Relaxed structures from a DFT study of Sn on C's site in SiC (P63mc)

They can include metastable forms and reference structures, such as a clean host or a free molecule. Learned potentials proposed many of the starting structures, and made any amorphous part.

A periodic cell (C47Si48Sn, charge +2), relaxed in HSE06:
96
Lattice="0 0 10.0772 9.2335 5.3309 0 0 10.6619 0" pbc="T T T"
Si 0.004 5.326 0.001
Si 3.098 5.345 0.008
Si 6.158 5.33 0.003
Si 1.544 7.98 0.007
Si 4.601 8.003 0.005
Si 3.076 10.665 0
Si 6.146 10.672 0.007
Si 4.64 13.335 0.008
Si 7.694 13.307 0.005
C 1.602 2.701 1.78
C 7.638 8.019 1.782
C 9.226 15.928 1.781
C 0.003 5.32 1.897
C 3.092 5.343 1.89
C 6.161 5.332 1.897
C 1.536 7.991 1.895
C 4.608 8.004 1.887
C 3.071 10.667 1.896
C 6.151 10.658 1.894
C 4.635 13.331 1.891
C 7.697 13.311 1.887
Si 0.007 1.777 2.046
Si 3.093 1.791 2.497
Si 1.56 4.449 2.498
Si 4.621 4.443 2.516
Si 3.076 7.115 2.509
Si 6.142 7.113 2.49
Si 1.524 9.774 2.483
Si 4.608 9.775 2.513
Si 7.69 9.757 2.482
Si 6.161 12.429 2.509
Si 9.232 12.428 2.514
Si 7.692 15.085 2.492
Sn 0.041 1.791 4.359
C 4.616 4.442 4.411
C 1.603 4.534 4.407
C 3.06 7.148 4.4
C 6.058 7.091 4.404
C 7.719 9.717 4.405
C 1.504 9.817 4.404
C 4.598 9.774 4.412
C 3.174 12.45 4.407
C 6.172 12.394 4.4
C 9.225 12.422 4.413
C 7.625 15.011 4.404
Si 3.114 5.391 5.04
Si 1.52 7.966 5.048
Si 4.539 8.019 5.046
Si 3.075 10.688 5.049
Si 6.115 10.661 5.049
Si 7.671 13.245 5.045
Si 4.679 13.327 5.04
Si 0.025 5.32 5.05
Si 6.128 5.31 5.051
Si 1.89 2.881 5.208
Si 9.131 15.574 5.244
Si 7.275 8.132 5.252
C 0.005 5.329 6.924
C 3.095 5.348 6.924
C 6.152 5.327 6.926
C 1.538 7.991 6.923
C 4.605 8.005 6.927
C 3.079 10.665 6.924
C 6.152 10.659 6.924
C 4.64 13.33 6.923
C 7.696 13.309 6.926
C 1.609 2.705 7.03
C 7.657 8.007 7.021
C 9.225 15.947 7.022
Si 0.019 3.573 7.57
Si 3.146 3.591 7.606
Si 1.552 6.212 7.566
Si 4.621 6.23 7.57
Si 7.667 6.198 7.585
Si 0 8.815 7.611
Si 3.067 8.889 7.568
Si 6.098 8.917 7.613
Si 7.695 11.536 7.569
Si 1.563 11.553 7.568
Si 4.617 11.562 7.566
Si 6.169 14.21 7.569
C 0.005 3.556 9.444
C 7.691 6.215 9.449
C 1.544 11.551 9.443
C 3.14 3.588 9.456
C 1.548 6.21 9.457
C 4.63 6.233 9.457
C 0.003 8.831 9.455
C 3.067 8.888 9.456
C 6.115 8.911 9.456
C 7.694 11.536 9.456
C 4.615 11.56 9.457
C 6.176 14.217 9.457
Si 1.593 2.695 10.001
Si 7.658 8.016 10.001
Si 0 10.614 10

A periodic cell (C47Si48Sn), relaxed in HSE06:
96
Lattice="0 0 10.0772 9.2335 5.3309 0 0 10.6619 0" pbc="T T T"
Si 4.635 2.676 0.007
Si 0.001 5.321 0.002
Si 3.097 5.34 0.007
Si 6.165 5.335 0.002
Si 1.54 7.976 0.007
Si 4.601 8.007 0.007
Si 3.071 10.667 0.002
Si 6.139 10.672 0.007
Si 7.697 13.307 0.006
C 1.595 2.697 1.79
C 7.638 8.028 1.787
C 0 10.596 1.788
C 4.63 2.673 1.887
C 0 5.319 1.894
C 3.092 5.337 1.887
C 6.166 5.336 1.895
C 1.539 7.979 1.887
C 4.603 8.004 1.887
C 3.068 10.667 1.894
C 6.142 10.669 1.887
C 7.696 13.311 1.887
Si 9.231 7.106 2.116
Si 3.088 1.79 2.508
Si 1.555 4.444 2.508
Si 4.625 4.447 2.52
Si -0.001 7.096 2.521
Si 3.077 7.106 2.522
Si 6.144 7.121 2.508
Si 1.532 9.755 2.508
Si 4.606 9.778 2.521
Si 7.676 9.775 2.508
Si 6.155 12.438 2.522
Si 7.701 15.087 2.508
Sn 0.001 1.777 4.406
C 4.63 4.449 4.413
C 1.6 4.529 4.409
C 0.001 7.091 4.413
C 3.079 7.106 4.407
C 6.05 7.119 4.409
C 1.586 9.672 4.41
C 4.603 9.781 4.413
C 7.631 9.863 4.409
C 3.185 12.447 4.409
C 6.156 12.44 4.407
C 7.652 15.008 4.409
Si 0 5.323 5.035
Si 6.164 5.335 5.034
Si 3.122 5.375 5.037
Si 1.557 7.934 5.037
Si 4.559 8.012 5.037
Si 3.073 10.664 5.035
Si 6.111 10.707 5.037
Si 4.678 13.342 5.037
Si 7.68 13.268 5.037
Si 1.859 2.848 5.172
Si 7.379 8.182 5.172
Si 0.004 10.294 5.171
C 0.001 5.325 6.92
C 3.098 5.342 6.926
C 6.161 5.333 6.92
C 1.541 7.973 6.927
C 4.599 8.007 6.927
C 3.074 10.664 6.921
C 6.138 10.673 6.927
C 4.637 13.337 6.927
C 7.696 13.305 6.927
C 1.601 2.7 7.018
C 7.635 8.031 7.018
C 0.001 10.591 7.017
Si 0.002 3.563 7.557
Si 3.133 3.584 7.598
Si 1.549 6.204 7.561
Si 4.627 6.233 7.561
Si 7.689 6.215 7.556
Si 0.003 8.824 7.598
Si 3.063 8.885 7.561
Si 6.105 8.916 7.598
Si 1.549 11.546 7.557
Si 7.688 11.536 7.561
Si 4.61 11.564 7.561
Si 6.174 14.216 7.561
C 0.002 3.556 9.44
C 7.695 6.219 9.439
C 1.543 11.55 9.44
C 3.13 3.583 9.455
C 1.548 6.204 9.456
C 4.63 6.233 9.456
C 0.003 8.828 9.455
C 3.064 8.888 9.456
C 6.108 8.914 9.455
C 7.691 11.535 9.456
C 4.608 11.564 9.456
C 6.175 14.218 9.456
Si 1.58 2.688 10.014
Si 7.656 8.019 10.013
Si 0.001 10.615 10.013

A periodic cell (C47Si48Sn, charge -1, net moment 1 μB), relaxed in HSE06:
96
Lattice="0 0 10.0772 9.2335 5.3309 0 0 10.6619 0" pbc="T T T"
Si 0.003 5.323 -0.001
Si 3.099 5.342 0.004
Si 6.167 5.336 0
Si 1.544 7.977 0.005
Si 4.603 8.008 0.004
Si 3.074 10.667 -0.001
Si 6.142 10.674 0.005
Si 4.638 13.338 0.004
Si 7.699 13.308 0.004
C 1.595 2.697 1.787
C 7.639 8.029 1.783
C 0.002 10.597 1.783
C 4.629 2.672 1.887
C 0.001 5.32 1.891
C 3.091 5.336 1.887
C 6.165 5.335 1.892
C 1.54 7.982 1.887
C 4.605 8.003 1.887
C 3.07 10.666 1.891
C 6.144 10.669 1.887
C 7.696 13.313 1.887
Si 9.232 7.106 2.122
Si 3.086 1.787 2.511
Si 1.552 4.442 2.512
Si 4.625 4.446 2.523
Si 0 7.096 2.523
Si 3.078 7.106 2.526
Si 6.147 7.12 2.512
Si 1.533 9.758 2.51
Si 4.607 9.778 2.523
Si 7.679 9.774 2.51
Si 6.155 12.439 2.526
Si 7.702 15.09 2.512
C 4.631 4.45 4.413
C 1.593 4.529 4.409
C 0 7.09 4.411
C 3.076 7.104 4.408
C 6.046 7.116 4.406
Sn 9.224 7.103 4.438
C 1.591 9.676 4.405
C 4.601 9.781 4.412
C 7.635 9.866 4.405
C 3.182 12.441 4.408
C 6.152 12.439 4.408
C 7.647 15.006 4.407
Si 6.164 5.335 5.033
Si 3.121 5.369 5.04
Si 1.552 7.939 5.039
Si 4.559 8.014 5.042
Si 3.071 10.662 5.036
Si 6.113 10.701 5.04
Si 9.231 10.654 5.035
Si 4.672 13.344 5.04
Si 7.682 13.268 5.041
Si 1.861 2.849 5.177
Si 7.352 8.196 5.186
Si 0.003 10.265 5.185
C 0 5.327 6.923
C 3.093 5.341 6.927
C 6.161 5.333 6.921
C 1.544 7.973 6.927
C 4.598 8.003 6.928
C 3.075 10.662 6.923
C 6.138 10.676 6.927
C 4.634 13.334 6.927
C 7.692 13.307 6.928
C 1.596 2.698 7.021
C 7.635 8.033 7.026
C 0.003 10.591 7.025
Si 0.004 3.557 7.554
Si 3.13 3.583 7.585
Si 1.552 6.208 7.561
Si 4.623 6.236 7.556
Si 7.696 6.219 7.555
Si 0.003 8.82 7.585
Si 3.068 8.878 7.558
Si 6.101 8.919 7.585
Si 1.544 11.549 7.554
Si 7.684 11.543 7.557
Si 4.614 11.565 7.562
Si 6.175 14.211 7.557
C 0.005 3.559 9.44
C 7.696 6.219 9.44
C 1.547 11.551 9.44
C 3.134 3.585 9.451
C 1.549 6.205 9.456
C 4.632 6.234 9.454
C 0.007 8.826 9.452
C 3.067 8.889 9.454
C 6.109 8.918 9.452
C 7.694 11.537 9.454
C 4.611 11.565 9.456
C 6.177 14.22 9.454
Si 1.583 2.689 10.008
Si 7.657 8.021 10.006
Si 0.004 10.615 10.006

A periodic cell (C47Si48Sn, charge +1, net moment 1 μB), relaxed in HSE06:
96
Lattice="0 0 10.0772 9.2335 5.3309 0 0 10.6619 0" pbc="T T T"
Si 0.003 5.324 0.001
Si 3.097 5.343 0.007
Si 6.162 5.333 0.002
Si 1.543 7.978 0.006
Si 4.602 8.005 0.004
Si 3.074 10.666 0
Si 6.143 10.672 0.005
Si 4.638 13.336 0.007
Si 7.695 13.308 0.005
C 1.598 2.699 1.783
C 7.639 8.025 1.784
C 9.231 15.929 1.785
C 0.001 5.321 1.895
C 3.091 5.34 1.888
C 6.163 5.334 1.896
C 1.538 7.986 1.89
C 4.607 8.004 1.886
C 3.07 10.667 1.895
C 6.147 10.664 1.889
C 4.632 13.333 1.889
C 7.696 13.313 1.887
Si 0.002 1.778 2.081
Si 3.089 1.79 2.502
Si 1.557 4.446 2.503
Si 4.622 4.445 2.518
Si 3.077 7.111 2.515
Si 6.144 7.117 2.498
Si 1.528 9.764 2.496
Si 4.607 9.777 2.516
Si 7.683 9.768 2.495
Si 6.157 12.435 2.515
Si 9.232 12.429 2.517
Si 7.697 15.087 2.5
Sn 0.021 1.782 4.379
C 4.623 4.446 4.412
C 1.599 4.532 4.408
C 3.072 7.126 4.403
C 6.058 7.106 4.407
C 1.549 9.733 4.409
C 4.601 9.778 4.412
C 7.667 9.801 4.408
C 3.176 12.447 4.408
C 6.162 12.42 4.403
C 9.23 12.423 4.412
C 7.639 15.009 4.407
Si 0.012 5.324 5.042
Si 6.146 5.322 5.042
Si 3.118 5.383 5.037
Si 1.541 7.95 5.04
Si 4.551 8.016 5.04
Si 3.074 10.674 5.041
Si 6.114 10.687 5.04
Si 4.677 13.335 5.037
Si 7.675 13.257 5.04
Si 1.873 2.866 5.19
Si 7.33 8.159 5.209
Si 9.184 15.601 5.207
C 0.003 5.328 6.922
C 3.095 5.344 6.924
C 6.156 5.33 6.923
C 1.54 7.982 6.924
C 4.604 8.005 6.926
C 3.077 10.664 6.922
C 6.145 10.667 6.924
C 4.637 13.334 6.924
C 7.696 13.308 6.926
C 1.605 2.703 7.024
C 7.647 8.019 7.016
C 9.23 15.934 7.019
Si 0.011 3.569 7.563
Si 3.139 3.588 7.601
Si 1.55 6.209 7.563
Si 4.624 6.231 7.564
Si 7.678 6.206 7.57
Si 0.002 8.819 7.604
Si 3.066 8.887 7.563
Si 6.103 8.916 7.603
Si 1.557 11.549 7.562
Si 7.692 11.537 7.564
Si 4.614 11.563 7.562
Si 6.171 14.212 7.564
C 0.004 3.556 9.441
C 7.693 6.217 9.444
C 1.543 11.55 9.441
C 3.135 3.586 9.455
C 1.548 6.207 9.456
C 4.63 6.233 9.455
C 0.004 8.829 9.454
C 3.066 8.888 9.455
C 6.111 8.913 9.453
C 7.693 11.536 9.455
C 4.612 11.562 9.455
C 6.175 14.218 9.456
Si 1.587 2.692 10.005
Si 7.656 8.019 10.005
Si 0.001 10.614 10.005

A periodic cell (C47Si48Sn, charge -2), relaxed in HSE06:
96
Lattice="0 0 10.0772 9.2335 5.3309 0 0 10.6619 0" pbc="T T T"
C 1.594 2.696 1.783
C 7.642 8.028 1.775
C 0.003 10.598 1.775
C 4.629 2.672 1.879
C 0.003 5.321 1.879
C 3.091 5.336 1.879
C 6.164 5.334 1.88
C 1.542 7.983 1.879
C 4.606 8.003 1.878
C 3.072 10.667 1.879
C 6.146 10.669 1.879
C 7.697 13.313 1.877
Si 9.231 7.105 2.14
Si 3.085 1.786 2.507
Si 1.551 4.442 2.508
Si 4.626 4.447 2.518
Si 0.001 7.096 2.518
Si 3.078 7.106 2.523
Si 6.148 7.119 2.507
Si 1.534 9.761 2.504
Si 4.607 9.779 2.518
Si 7.681 9.773 2.505
Si 6.155 12.439 2.523
Si 7.701 15.091 2.507
C 4.63 4.449 4.406
C 1.586 4.528 4.401
C 3.07 7.101 4.403
C 6.037 7.11 4.393
Sn 9.196 7.087 4.441
C 1.595 9.68 4.391
C 4.597 9.783 4.402
C 7.64 9.868 4.391
C 3.177 12.436 4.4
C 6.147 12.435 4.403
C 9.232 12.417 4.401
C 7.638 15.001 4.394
Si 6.162 5.334 5.024
Si 3.119 5.363 5.036
Si 1.544 7.946 5.037
Si 4.56 8.018 5.04
Si 3.068 10.659 5.029
Si 6.115 10.69 5.037
Si 9.227 10.654 5.028
Si 4.666 13.346 5.036
Si 7.686 13.267 5.04
Si 1.856 2.847 5.171
Si 7.319 8.211 5.192
Si -0.001 10.229 5.191
C -0.001 5.327 6.917
C 3.092 5.34 6.922
C 6.164 5.334 6.913
C 1.548 7.969 6.921
C 4.594 8.001 6.923
C 3.074 10.662 6.918
C 6.137 10.682 6.921
C 4.633 13.333 6.922
C 7.688 13.305 6.923
C 1.593 2.696 7.015
C 7.639 8.035 7.026
C 0.006 10.594 7.025
Si 1.54 0.892 7.544
Si 0.005 3.551 7.545
Si 4.621 6.24 7.544
Si 7.704 6.224 7.547
Si 3.071 8.873 7.548
Si 7.681 11.549 7.546
Si 6.177 14.208 7.545
Si 3.128 3.582 7.566
Si 1.555 6.209 7.555
Si 0.004 8.817 7.56
Si 6.098 8.922 7.561
Si 4.617 11.567 7.555
C 0.011 3.562 9.433
C 3.138 3.587 9.44
C 1.553 6.208 9.45
C 4.636 6.237 9.444
C 7.698 6.22 9.433
C 0.012 8.829 9.439
C 3.072 8.893 9.446
C 6.114 8.921 9.439
C 7.7 11.54 9.446
C 1.552 11.554 9.432
C 4.615 11.567 9.45
C 6.182 14.222 9.444
Si 1.585 2.691 10.002
Si 7.661 8.023 9.996
Si 0.007 10.618 9.996
Si 0.008 5.325 10.067
Si 3.103 5.344 10.072
Si 6.17 5.338 10.067
Si 1.547 7.981 10.072
Si 4.608 8.011 10.071
Si 3.078 10.67 10.067
Si 6.147 10.675 10.072
Si 4.642 13.341 10.073
Si 7.704 13.311 10.07

A periodic cell (C47Si48Sn, charge +2, net moment 2 μB), relaxed in HSE06:
96
Lattice="0 0 10.0772 9.2335 5.3309 0 0 10.6619 0" pbc="T T T"
Si 0.001 5.328 0
Si 3.094 5.343 0.004
Si 6.16 5.332 0.001
Si 1.544 7.977 0.006
Si 4.6 8.003 0.006
Si 3.076 10.663 0
Si 6.142 10.674 0.005
Si 4.637 13.334 0.004
Si 7.693 13.308 0.006
C 1.602 2.701 1.778
C 7.641 8.029 1.784
C 0.002 10.599 1.785
C 4.629 2.672 1.888
C 0.001 5.322 1.895
C 3.09 5.337 1.888
C 6.164 5.335 1.897
C 1.54 7.984 1.889
C 4.608 8.003 1.889
C 3.072 10.666 1.895
C 6.146 10.667 1.889
C 7.697 13.316 1.89
Si 0.008 1.782 2.044
Si 3.088 1.787 2.487
Si 1.554 4.445 2.488
Si 4.623 4.446 2.513
Si 0.001 7.1 2.514
Si 3.078 7.109 2.509
Si 6.148 7.119 2.492
Si 1.534 9.76 2.491
Si 4.61 9.777 2.514
Si 7.681 9.775 2.491
Si 6.157 12.438 2.509
Si 7.7 15.091 2.492
C 4.625 4.447 4.411
C 1.568 4.489 4.403
C -0.001 7.097 4.412
C 3.077 7.111 4.4
C 6.098 7.111 4.407
Sn 9.23 7.105 4.361
C 1.567 9.722 4.406
C 4.607 9.777 4.411
C 7.664 9.821 4.406
C 3.134 12.439 4.403
C 6.158 12.435 4.4
C 7.67 15.052 4.408
Si -0.001 5.335 5.048
Si 6.152 5.328 5.049
Si 3.12 5.371 5.04
Si 1.55 7.938 5.043
Si 4.56 8.013 5.041
Si 3.082 10.658 5.048
Si 6.111 10.7 5.043
Si 4.673 13.342 5.041
Si 7.681 13.269 5.041
Si 1.914 2.88 5.226
Si 7.329 8.207 5.233
Si 0.001 10.239 5.234
C 0 5.331 6.923
C 3.089 5.338 6.921
C 6.155 5.329 6.924
C 1.54 7.981 6.924
C 4.604 8.002 6.923
C 3.079 10.66 6.924
C 6.144 10.669 6.924
C 4.63 13.332 6.921
C 7.694 13.312 6.924
C 1.582 2.689 7.013
C 7.646 8.023 7.024
C 0 10.604 7.024
Si -0.001 3.578 7.572
Si 3.142 3.59 7.604
Si 1.547 6.21 7.566
Si 4.622 6.23 7.566
Si 7.674 6.206 7.574
Si 0.001 8.813 7.61
Si 3.067 8.882 7.567
Si 6.095 8.919 7.609
Si 1.561 11.535 7.572
Si 7.688 11.541 7.567
Si 4.614 11.56 7.566
Si 6.169 14.213 7.566
C 0.003 3.557 9.443
C 7.694 6.218 9.445
C 1.544 11.549 9.443
C 3.129 3.582 9.451
C 1.547 6.207 9.455
C 4.627 6.231 9.456
C 0.002 8.828 9.457
C 3.066 8.887 9.456
C 6.109 8.914 9.456
C 7.691 11.538 9.456
C 4.611 11.562 9.455
C 6.172 14.217 9.456
Si 1.585 2.691 9.998
Si 7.653 8.021 10.001
Si 0.001 10.612 10.002

A periodic cell (C47Si48Sn, charge +4), relaxed in HSE06:
96
Lattice="0 0 10.0772 9.2335 5.3309 0 0 10.6619 0" pbc="T T T"
Si 6.156 5.33 0.001
Si 1.546 7.979 0.008
Si 4.6 8.001 0.006
Si 6.145 10.675 0.006
Si 7.69 13.309 0.008
C 1.616 2.71 1.759
C 7.65 8.027 1.786
C 0.004 10.611 1.792
C 4.631 2.673 1.887
C 0.003 5.324 1.894
C 3.093 5.339 1.887
C 6.166 5.336 1.897
C 1.54 7.99 1.893
C 4.614 8.004 1.892
C 3.074 10.667 1.894
C 6.151 10.665 1.892
C 7.699 13.321 1.894
Si 0.03 1.801 1.999
Si 3.09 1.788 2.462
Si 1.556 4.447 2.464
Si 4.626 4.447 2.502
Si 0.002 7.101 2.507
Si 3.08 7.114 2.495
Si 6.154 7.117 2.477
Si 1.535 9.769 2.477
Si 4.612 9.778 2.506
Si 7.688 9.772 2.475
Si 6.161 12.437 2.495
Si 7.701 15.097 2.48
Sn 9.23 7.093 4.313
C 1.535 4.445 4.391
C 4.625 4.447 4.404
C 3.071 7.119 4.393
C 6.145 7.103 4.402
C 1.537 9.783 4.401
C 4.604 9.775 4.407
C 7.703 9.764 4.4
C 3.075 12.43 4.389
C 6.159 12.425 4.393
C 9.229 12.425 4.408
C 7.684 15.092 4.404
Si 3.127 5.374 5.045
Si 4.556 8.019 5.05
Si 4.677 13.348 5.045
Si 7.684 13.263 5.05
Si 6.147 5.324 5.062
Si 1.534 7.937 5.055
Si 3.08 10.656 5.062
Si 6.101 10.689 5.054
Si 9.231 10.667 5.062
Si 2.004 2.934 5.27
Si 7.272 8.226 5.288
Si 9.221 15.515 5.296
C -0.001 5.332 6.925
C 3.083 5.338 6.915
C 6.151 5.327 6.927
C 1.537 7.986 6.927
C 4.604 7.998 6.923
C 3.079 10.658 6.926
C 6.147 10.664 6.925
C 4.626 13.326 6.915
C 7.691 13.313 6.924
C 1.55 2.67 6.986
C 7.654 8.013 7.031
C 9.229 15.941 7.041
Si 3.157 3.598 7.605
Si 1.542 6.211 7.573
Si 4.622 6.229 7.572
Si 7.663 6.198 7.591
Si 3.067 8.882 7.574
Si 6.084 8.922 7.624
Si 9.226 8.919 7.58
Si 1.565 11.524 7.581
Si 7.688 11.54 7.574
Si 4.612 11.555 7.572
Si 9.231 14.131 7.629
Si 6.168 14.213 7.573
C 0.004 3.559 9.441
C 3.125 3.58 9.441
C 1.546 11.55 9.443
C 1.546 6.21 9.456
C 4.625 6.23 9.456
C 7.691 6.217 9.451
C 0.001 8.832 9.467
C 3.068 8.886 9.458
C 6.113 8.91 9.462
C 7.692 11.54 9.458
C 4.613 11.559 9.456
C 6.17 14.216 9.456
Si 1.587 2.692 9.982
Si 7.656 8.018 9.996
Si 0 10.618 9.998
Si 0.002 5.331 10.074
Si 3.091 5.347 10.076
Si 3.079 10.662 10.074
Si 4.638 13.33 10.076

A periodic cell (C47Si48Sn, charge +3, net moment 3 μB), relaxed in HSE06:
96
Lattice="0 0 10.0772 9.2335 5.3309 0 0 10.6619 0" pbc="T T T"
Si 0 5.332 0.001
Si 3.089 5.344 0.006
Si 6.154 5.328 0.002
Si 1.546 7.977 0.005
Si 4.598 7.998 0.005
Si 3.08 10.659 0.001
Si 6.144 10.675 0.005
Si 4.635 13.328 0.006
Si 7.688 13.308 0.006
C 1.581 2.688 1.824
C 7.65 8.019 1.823
C -0.001 10.61 1.823
C 4.625 2.669 1.889
C -0.001 5.325 1.897
C 3.087 5.334 1.889
C 6.159 5.331 1.898
C 1.538 7.984 1.887
C 4.608 8.001 1.888
C 3.073 10.662 1.897
C 6.146 10.665 1.887
C 7.695 13.315 1.888
Si 9.231 7.105 1.997
Si 4.618 4.442 2.515
Si 1.55 4.458 2.496
Si 3.076 7.107 2.508
Si 6.132 7.108 2.497
Si 1.547 9.751 2.495
Si 4.613 9.773 2.515
Si 7.68 9.789 2.495
Si 3.098 12.438 2.496
Si 6.155 12.436 2.508
Si 9.232 12.434 2.516
Si 7.684 15.082 2.497
Sn -0.001 1.776 4.393
C 4.623 4.445 4.413
C 1.569 4.497 4.406
C 3.077 7.109 4.399
C 6.09 7.107 4.407
C 1.576 9.713 4.405
C 4.609 9.775 4.413
C 7.661 9.832 4.405
C 3.143 12.434 4.405
C 6.156 12.435 4.399
C 9.232 12.429 4.413
C 7.662 15.046 4.407
Si 3.124 5.375 5.045
Si 1.554 7.928 5.046
Si 4.551 8.013 5.044
Si 6.105 10.707 5.046
Si 4.679 13.343 5.045
Si 7.678 13.26 5.044
Si -0.001 5.34 5.055
Si 6.147 5.324 5.055
Si 3.087 10.654 5.054
Si 1.943 2.897 5.213
Si 7.294 8.229 5.21
Si 0.003 10.196 5.21
C 0 5.333 6.927
C 3.088 5.336 6.926
C 6.153 5.327 6.927
C 1.54 7.982 6.926
C 4.606 8 6.926
C 3.081 10.659 6.927
C 6.145 10.667 6.926
C 4.628 13.331 6.926
C 7.693 13.313 6.926
C 1.572 2.682 6.996
C 7.662 8.014 6.995
C 0.001 10.623 6.995
Si 0 3.582 7.568
Si 3.139 3.588 7.606
Si 1.546 6.21 7.57
Si 4.62 6.228 7.57
Si 7.67 6.204 7.567
Si 0.001 8.815 7.604
Si 3.069 8.881 7.569
Si 6.098 8.918 7.604
Si 1.565 11.534 7.568
Si 7.688 11.541 7.57
Si 4.614 11.558 7.57
Si 6.166 14.212 7.57
C 0.001 3.554 9.447
C 7.694 6.217 9.446
C 1.541 11.548 9.447
C 3.117 3.575 9.463
C 1.544 6.208 9.457
C 4.625 6.227 9.457
C 0 8.839 9.46
C 3.068 8.886 9.456
C 6.118 8.906 9.46
C 7.692 11.539 9.457
C 4.61 11.558 9.457
C 6.167 14.216 9.457
Si 1.576 2.685 10.001
Si 7.657 8.016 10
Si 0 10.616 10

A periodic cell (C47Si48Sn, charge +4, net moment 2 μB), relaxed in DD-RSH-CAM:
96
Lattice="0 0 10.0772 9.2335 5.3309 0 0 10.6619 0" pbc="T T T"
Si 3.093 5.348 0.005
Si 6.153 5.328 0.001
Si 1.55 7.98 0.005
Si 4.6 7.997 0.003
Si 6.148 10.678 0.003
Si 4.64 13.33 0.005
Si 7.688 13.31 0.004
C 1.589 2.694 1.819
C 7.651 8.019 1.816
C 9.231 15.943 1.82
C 0.003 5.327 1.896
C 3.09 5.339 1.888
C 6.16 5.332 1.898
C 1.539 7.991 1.89
C 4.612 8.003 1.886
C 3.076 10.665 1.895
C 6.151 10.661 1.888
C 4.63 13.332 1.888
C 7.697 13.317 1.887
Si 0.004 1.78 1.961
Si 4.619 4.443 2.511
Si 1.555 4.464 2.489
Si 0 7.105 2.511
Si 3.079 7.113 2.499
Si 6.135 7.108 2.485
Si 1.544 9.762 2.481
Si 4.614 9.774 2.509
Si 7.689 9.783 2.478
Si 3.102 12.441 2.488
Si 6.159 12.434 2.499
Si 7.683 15.082 2.489
Sn 0.025 1.78 4.356
C 4.62 4.444 4.41
C 1.574 4.505 4.401
C 3.072 7.13 4.393
C 6.105 7.096 4.401
C 1.539 9.787 4.399
C 4.606 9.774 4.41
C 7.711 9.763 4.398
C 3.134 12.437 4.4
C 6.163 12.415 4.392
C 9.229 12.43 4.411
C 7.651 15.046 4.403
Si 3.122 5.384 5.044
Si 4.542 8.021 5.048
Si 7.674 13.248 5.047
Si 4.677 13.339 5.045
Si 0.015 5.34 5.061
Si 6.136 5.314 5.062
Si 1.538 7.94 5.051
Si 3.086 10.669 5.06
Si 6.101 10.691 5.052
Si 1.951 2.914 5.225
Si 9.191 15.491 5.248
Si 7.229 8.228 5.254
C 0.004 5.335 6.927
C 3.089 5.341 6.922
C 6.151 5.326 6.928
C 1.541 7.991 6.924
C 4.61 8.001 6.924
C 3.084 10.661 6.927
C 6.153 10.663 6.924
C 4.631 13.33 6.922
C 7.695 13.315 6.924
C 1.576 2.686 7.001
C 7.68 8.002 6.992
C 9.232 15.966 6.999
Si 0.011 3.588 7.571
Si 3.146 3.592 7.608
Si 1.55 6.213 7.571
Si 4.621 6.227 7.572
Si 7.663 6.196 7.577
Si 0.002 8.809 7.612
Si 3.071 8.886 7.572
Si 6.092 8.922 7.611
Si 1.572 11.539 7.571
Si 7.694 11.542 7.572
Si 4.617 11.56 7.571
Si 6.166 14.211 7.572
C 0.004 3.556 9.447
C 7.694 6.218 9.448
C 1.543 11.551 9.447
C 3.124 3.579 9.462
C 1.547 6.212 9.456
C 4.627 6.229 9.456
C 0.003 8.841 9.462
C 3.071 8.888 9.456
C 6.122 8.906 9.459
C 7.695 11.54 9.456
C 4.615 11.558 9.456
C 6.17 14.217 9.456
Si 1.583 2.69 9.993
Si 7.66 8.017 9.992
Si 0.001 10.618 9.994
Si 0.003 5.335 10.076
Si 3.084 10.661 10.076

A periodic cell (C47Si48Sn, charge +3, net moment 1 μB), relaxed in DD-RSH-CAM:
96
Lattice="0 0 10.0772 9.2335 5.3309 0 0 10.6619 0" pbc="T T T"
Si 3.1 5.345 -0.001
Si 6.162 5.33 0
Si 1.55 7.979 0.005
Si 4.605 8.001 0.003
Si 6.15 10.673 0.004
Si 4.643 13.333 -0.001
Si 7.696 13.308 0.004
C 1.617 2.708 1.766
C 7.65 8.024 1.783
C 0.003 10.604 1.786
C 0.008 5.323 1.893
C 3.098 5.342 1.885
C 6.169 5.334 1.895
C 1.543 7.991 1.892
C 4.616 8.004 1.887
C 3.077 10.667 1.892
C 6.156 10.661 1.891
C 4.639 13.333 1.885
C 7.703 13.316 1.888
Si 0.028 1.792 2.017
Si 3.098 1.789 2.476
Si 4.628 4.446 2.507
Si 1.564 4.45 2.477
Si 0.005 7.099 2.508
Si 3.083 7.114 2.5
Si 6.153 7.115 2.482
Si 1.535 9.771 2.478
Si 4.614 9.776 2.507
Si 7.694 9.765 2.476
Si 6.165 12.433 2.5
Si 7.701 15.091 2.485
Sn 0.021 1.776 4.333
C 4.625 4.444 4.405
C 1.577 4.498 4.395
C 3.071 7.133 4.394
C 6.105 7.097 4.402
C 7.715 9.745 4.399
C 1.528 9.796 4.4
C 4.604 9.774 4.407
C 3.135 12.44 4.395
C 6.168 12.41 4.394
C 9.23 12.423 4.408
C 7.656 15.045 4.403
Si 3.123 5.38 5.04
Si 4.551 8.019 5.046
Si 4.678 13.337 5.04
Si 7.68 13.253 5.046
Si 0.016 5.329 5.054
Si 6.142 5.316 5.054
Si 1.531 7.948 5.051
Si 3.082 10.672 5.053
Si 6.108 10.678 5.051
Si 1.937 2.901 5.226
Si 7.274 8.187 5.27
Si 9.182 15.539 5.268
C 0.006 5.33 6.923
C 3.093 5.342 6.917
C 6.156 5.326 6.925
C 1.542 7.987 6.924
C 4.608 8.001 6.924
C 3.083 10.661 6.923
C 6.153 10.662 6.924
C 4.637 13.328 6.917
C 7.697 13.309 6.924
C 1.584 2.688 7.004
C 7.66 8.01 7.025
C 9.231 15.942 7.031
Si 0.01 3.58 7.572
Si 3.152 3.592 7.599
Si 1.552 6.21 7.567
Si 4.626 6.228 7.569
Si 7.669 6.197 7.586
Si 0.003 8.806 7.619
Si 3.071 8.885 7.569
Si 6.094 8.919 7.617
Si 1.567 11.538 7.572
Si 7.696 11.537 7.569
Si 4.617 11.559 7.567
Si 6.172 14.211 7.569
C 0.009 3.557 9.44
C 3.137 3.584 9.444
C 7.696 6.216 9.448
C 1.549 11.551 9.44
C 1.552 6.21 9.454
C 4.633 6.231 9.454
C 0.007 8.832 9.46
C 3.072 8.887 9.455
C 6.119 8.91 9.458
C 7.697 11.538 9.455
C 4.619 11.559 9.454
C 6.178 14.217 9.454
Si 1.595 2.694 9.988
Si 7.662 8.017 9.997
Si 0.005 10.616 9.998
Si 0.007 5.328 10.073
Si 3.082 10.663 10.072
